Relaxed structures: R-3m SnSb2Te4(0001) on P6322 BaAl2O4(0001)

4 cells of SnSb2Te4(0001) on 3 of BaAl2O4(0001), with [2-1-10] along [1-100]; the film is strained by +3.6% and +3.6% in the plane and −4.9% along its normal. The learned potential PET-MAD placed the film on the substrate, for up to three pairs of terminations. DFT then relaxed up to 6 Å on each side of the interface, with the rest of the substrate held and the rest of the film rigid, and the same atoms of each slab alone.

The interface (30 Al, 15 Ba, 60 O, 16 Sb, 8 Sn and 32 Te atoms), relaxed in r2SCAN+rVV10:
161
Lattice="0 8.9779 0 -7.7751 -4.489 0 0 0 60.48" pbc="T T F"
O -7.767 1.495 6.735
O -2.584 1.495 6.735
O -5.176 5.984 6.735
Ba -5.188 -0.001 6.994
Ba -0.005 -0.001 6.994
Ba -2.596 4.488 6.994
Al -5.183 -2.992 8.464
Al -2.592 1.497 8.464
Al 0 5.986 8.464
O -6.861 -2.911 9.04
O -4.279 -1.579 9.046
O -7.008 0.008 9.05
O -1.825 0.008 9.05
O -4.269 1.578 9.04
O -6.871 2.909 9.046
O -1.687 2.909 9.046
O -4.417 4.497 9.05
O -1.677 6.066 9.04
Al -2.593 -1.496 9.524
Al -5.184 2.993 9.524
Al -0.001 2.993 9.524
Ba -5.184 0.001 11.264
Ba -0.001 0.001 11.264
O -5.183 2.989 11.265
O 0 2.989 11.265
Ba -2.592 4.49 11.264
O -2.591 7.478 11.265
Al -2.592 -1.496 13.005
Al -5.183 2.993 13.005
Al 0 2.993 13.005
O -6.095 -1.579 13.483
O -3.361 0 13.483
O -6.095 1.579 13.483
O -0.911 1.579 13.483
O -3.503 2.91 13.483
O -5.952 4.489 13.483
O -0.769 4.489 13.483
O -3.503 6.068 13.483
O -0.911 7.399 13.483
Al -5.183 -2.993 13.96
Al -2.592 1.496 13.96
Al 0 5.985 13.96
O -5.183 -2.993 15.699
Ba -5.183 0 15.699
Ba 0 0 15.699
O -2.592 1.496 15.699
Ba -2.592 4.489 15.699
O 0 5.985 15.699
Al -5.183 -2.993 17.439
Al -2.592 1.496 17.439
Al 0 5.985 17.439
O -6.864 -2.91 17.916
O -4.272 -1.579 17.916
O -7.006 0 17.916
O -1.823 0 17.916
O -4.272 1.579 17.916
O -6.864 2.91 17.916
O -1.68 2.91 17.916
O -4.415 4.489 17.916
O -1.68 6.068 17.916
Al -2.592 -1.496 18.393
Al -5.183 2.993 18.393
Al 0 2.993 18.393
O -2.592 -1.496 20.133
Ba -5.183 0 20.133
Ba 0 0 20.133
O -5.183 2.993 20.133
O 0 2.993 20.133
Ba -2.592 4.489 20.133
Al -2.592 -1.496 21.872
Al -5.183 2.993 21.872
Al 0 2.993 21.872
O -6.095 -1.579 22.349
O -3.361 0 22.349
O -6.095 1.579 22.349
O -0.911 1.579 22.349
O -3.503 2.91 22.349
O -5.952 4.489 22.349
O -0.769 4.489 22.349
O -3.503 6.068 22.349
O -0.911 7.399 22.349
Al -2.592 1.507 22.833
Al -5.174 5.98 22.832
Al -0.009 5.98 22.831
Ba -0.005 -0.001 24.528
Ba -2.593 4.489 24.542
Ba -5.188 -0.003 24.641
O -2.574 1.664 24.569
O -5.048 5.894 24.569
O -0.149 5.914 24.567
Al -2.566 1.528 26.31
Al -5.176 5.941 26.31
Al -0.049 5.995 26.309
O -6.889 -2.858 26.533
O -1.869 -0.048 26.532
O -6.814 2.9 26.537
O -4.291 -1.619 26.785
O -7.043 0.026 26.78
O -4.239 1.589 26.775
O -4.479 4.483 26.95
O -1.663 6.118 26.941
O -1.652 2.857 26.957
Al -7.74 -1.492 27.071
Al -2.625 -1.468 27.068
Al -5.205 2.954 27.069
Te -6.587 -2.095 29.711
Te -2.676 -0.159 29.696
Te -6.317 2.257 29.701
Te -2.591 4.488 29.668
Sb -5.173 0.017 31.17
Sb -1.171 2.518 31.383
Sb -5.051 4.294 31.365
Sb -1.54 6.76 31.378
Te -3.941 2.292 33.248
Te -0.021 4.453 33.264
Te -3.841 6.741 33.251
Te -0.002 8.967 33.291
Sn -6.481 -2.23 35.089
Sn -2.594 0.015 35.089
Sn -6.481 2.259 35.089
Sn -2.594 4.504 35.089
Te -5.182 0.015 36.882
Te -1.294 2.26 36.882
Te -5.182 4.504 36.882
Te -1.294 6.749 36.882
Sb -3.889 -2.229 38.788
Sb -0.002 0.015 38.788
Sb -3.889 2.26 38.788
Sb -0.002 4.504 38.788
Te -6.48 -2.229 40.361
Te -2.592 0.015 40.361
Te -6.48 2.259 40.361
Te -2.592 4.504 40.361
Te -5.185 0.014 43.223
Te -1.297 2.258 43.223
Te -5.185 4.503 43.223
Te -1.297 6.747 43.223
Sb -3.893 -2.229 44.799
Sb -0.005 0.015 44.799
Sb -3.893 2.26 44.799
Sb -0.005 4.504 44.799
Te -6.478 -2.23 46.705
Te -2.591 0.014 46.705
Te -6.478 2.259 46.705
Te -2.591 4.503 46.705
Sn -5.185 0.015 48.5
Sn -1.298 2.259 48.5
Sn -5.185 4.504 48.5
Sn -1.298 6.748 48.5
Te -3.889 -2.23 50.288
Te -0.001 0.014 50.288
Te -3.889 2.259 50.288
Te -0.001 4.503 50.288
Sb -6.481 -2.223 52.212
Sb -2.594 0.021 52.212
Sb -6.481 2.266 52.212
Sb -2.594 4.51 52.212
Te -5.182 0.017 53.794
Te -1.295 2.261 53.794
Te -5.182 4.506 53.794
Te -1.295 6.75 53.794

The strained slab of R-3m SnSb2Te4(0001) alone (16 Sb, 8 Sn and 32 Te atoms), relaxed in r2SCAN+rVV10:
56
Lattice="0 8.9779 0 -7.7751 -4.489 0 0 0 38.4" pbc="T T F"
Te -6.506 -2.255 7.164
Te -2.619 -0.01 7.164
Te -6.506 2.234 7.164
Te -2.619 4.479 7.164
Sb -5.18 0.045 8.759
Sb -1.292 2.29 8.759
Sb -5.18 4.534 8.759
Sb -1.292 6.779 8.759
Te -3.917 -2.259 10.659
Te -0.03 -0.014 10.659
Te -3.917 2.23 10.659
Te -0.03 4.475 10.659
Sn -6.495 -2.232 12.494
Sn -2.608 0.013 12.494
Sn -6.495 2.258 12.494
Sn -2.608 4.502 12.494
Te -5.196 0.014 14.286
Te -1.308 2.258 14.286
Te -5.196 4.503 14.286
Te -1.308 6.747 14.286
Sb -3.903 -2.231 16.192
Sb -0.016 0.013 16.192
Sb -3.903 2.258 16.192
Sb -0.016 4.502 16.192
Te -6.494 -2.231 17.766
Te -2.606 0.013 17.766
Te -6.494 2.258 17.766
Te -2.606 4.502 17.766
Te -5.199 0.012 20.628
Te -1.311 2.256 20.628
Te -5.199 4.501 20.628
Te -1.311 6.745 20.628
Sb -3.907 -2.231 22.204
Sb -0.019 0.013 22.204
Sb -3.907 2.258 22.204
Sb -0.019 4.502 22.204
Te -6.492 -2.232 24.109
Te -2.605 0.012 24.109
Te -6.492 2.257 24.109
Te -2.605 4.501 24.109
Sn -5.199 0.013 25.905
Sn -1.312 2.257 25.905
Sn -5.199 4.502 25.905
Sn -1.312 6.746 25.905
Te -3.903 -2.232 27.693
Te -0.015 0.013 27.693
Te -3.903 2.257 27.693
Te -0.015 4.502 27.693
Sb -6.495 -2.225 29.616
Sb -2.608 0.019 29.616
Sb -6.495 2.264 29.616
Sb -2.608 4.508 29.616
Te -5.196 0.015 31.199
Te -1.309 2.26 31.199
Te -5.196 4.504 31.199
Te -1.309 6.749 31.199

The interface (30 Al, 15 Ba, 60 O, 16 Sb, 8 Sn and 32 Te atoms), relaxed in r2SCAN+rVV10:
161
Lattice="0 8.9779 0 -7.7751 -4.489 0 0 0 60.48" pbc="T T F"
Al -5.19 -2.994 6.662
Al -2.599 1.495 6.662
Al -0.007 5.984 6.662
O -6.856 -2.897 6.873
O -4.275 -1.601 6.892
O -7.033 0.004 6.88
O -1.85 0.004 6.88
O -4.264 1.592 6.873
O -6.867 2.888 6.892
O -1.684 2.888 6.892
O -4.442 4.493 6.88
O -1.673 6.081 6.873
Al -2.597 -1.498 7.313
Al -5.188 2.991 7.313
Al -0.005 2.991 7.313
Ba -5.188 -0.001 9.046
Ba -0.004 -0.001 9.046
Ba -2.596 4.488 9.046
O -7.771 -1.499 9.062
O -5.179 2.99 9.062
O -2.587 7.479 9.062
Al -2.592 -1.496 10.801
Al -5.183 2.993 10.801
Al 0 2.993 10.801
O -6.095 -1.579 11.278
O -3.361 0 11.278
O -6.095 1.579 11.278
O -0.911 1.579 11.278
O -3.503 2.91 11.278
O -5.952 4.489 11.278
O -0.769 4.489 11.278
O -3.503 6.068 11.278
O -0.911 7.399 11.278
Al -5.183 -2.993 11.756
Al -2.592 1.496 11.756
Al 0 5.985 11.756
O -5.183 -2.993 13.495
Ba -5.183 0 13.495
Ba 0 0 13.495
O -2.592 1.496 13.495
Ba -2.592 4.489 13.495
O 0 5.985 13.495
Al -5.183 -2.993 15.234
Al -2.592 1.496 15.234
Al 0 5.985 15.234
O -6.864 -2.91 15.712
O -4.272 -1.579 15.712
O -7.006 0 15.712
O -1.823 0 15.712
O -4.272 1.579 15.712
O -6.864 2.91 15.712
O -1.68 2.91 15.712
O -4.415 4.489 15.712
O -1.68 6.068 15.712
Al -2.592 -1.496 16.189
Al -5.183 2.993 16.189
Al 0 2.993 16.189
O -2.592 -1.496 17.928
Ba -5.183 0 17.928
Ba 0 0 17.928
O -5.183 2.993 17.928
O 0 2.993 17.928
Ba -2.592 4.489 17.928
Al -2.592 -1.496 19.668
Al -5.183 2.993 19.668
Al 0 2.993 19.668
O -6.095 -1.579 20.145
O -3.361 0 20.145
O -6.095 1.579 20.145
O -0.911 1.579 20.145
O -3.503 2.91 20.145
O -5.952 4.489 20.145
O -0.769 4.489 20.145
O -3.503 6.068 20.145
O -0.911 7.399 20.145
Al -5.183 -2.993 20.623
Al -2.592 1.496 20.623
Al 0 5.985 20.623
O -5.194 -2.996 22.332
Ba -5.188 0.002 22.35
O -7.773 1.493 22.369
O -2.589 1.494 22.398
Ba -7.772 4.481 22.353
Ba -2.581 4.489 22.354
Al -5.178 5.981 24.047
Al -7.77 1.491 24.115
Al -2.589 1.49 24.164
O -6.87 -2.904 24.497
O -4.246 -1.575 24.47
O -4.407 4.467 24.476
O -7.019 -0.016 24.596
O -6.843 2.897 24.594
O -1.674 6.076 24.598
O -1.818 -0.001 24.691
O -4.265 1.571 24.69
O -1.681 2.9 24.693
Al -5.174 3.009 25.147
Al -2.604 7.468 25.146
Al -7.76 -1.514 25.156
Ba -5.178 -0.24 26.608
Ba -7.567 4.592 26.624
Ba -2.787 4.598 26.628
O -7.468 -1.665 26.875
O -5.189 3.349 26.861
O -2.896 7.285 26.861
Te -1.141 3.539 29.728
Te -5.076 1.372 29.809
Te -5.065 5.815 29.751
Te -1.228 8.007 29.782
Sb -7.638 -3.295 31.373
Sb -3.899 -0.834 31.377
Sb -7.631 1.356 31.378
Sb -3.585 3.706 31.375
Te -6.36 -0.928 33.287
Te -2.473 1.315 33.282
Te -6.408 3.561 33.283
Te -2.472 5.788 33.298
Sn -5.065 1.332 35.116
Sn -1.177 3.576 35.116
Sn -5.065 5.82 35.116
Sn -1.177 8.065 35.116
Te -7.653 -3.157 36.908
Te -3.765 -0.912 36.908
Te -7.653 1.332 36.908
Te -3.765 3.577 36.908
Sb -6.36 -0.913 38.814
Sb -2.473 1.332 38.814
Sb -6.36 3.576 38.814
Sb -2.473 5.821 38.814
Te -5.064 1.332 40.388
Te -1.176 3.576 40.388
Te -5.064 5.821 40.388
Te -1.176 8.065 40.388
Te -7.656 -3.158 43.25
Te -3.768 -0.914 43.25
Te -7.656 1.331 43.25
Te -3.768 3.575 43.25
Sb -6.364 -0.913 44.825
Sb -2.476 1.332 44.825
Sb -6.364 3.576 44.825
Sb -2.476 5.821 44.825
Te -5.062 1.331 46.731
Te -1.174 3.575 46.731
Te -5.062 5.82 46.731
Te -1.174 8.064 46.731
Sn -7.656 -3.157 48.526
Sn -3.769 -0.913 48.526
Sn -7.656 1.331 48.526
Sn -3.769 3.576 48.526
Te -6.36 -0.913 50.315
Te -2.473 1.331 50.315
Te -6.36 3.576 50.315
Te -2.473 5.82 50.315
Sb -5.065 1.338 52.238
Sb -1.177 3.582 52.238
Sb -5.065 5.827 52.238
Sb -1.177 8.071 52.238
Te -7.653 -3.155 53.821
Te -3.766 -0.911 53.821
Te -7.653 1.334 53.821
Te -3.766 3.578 53.821
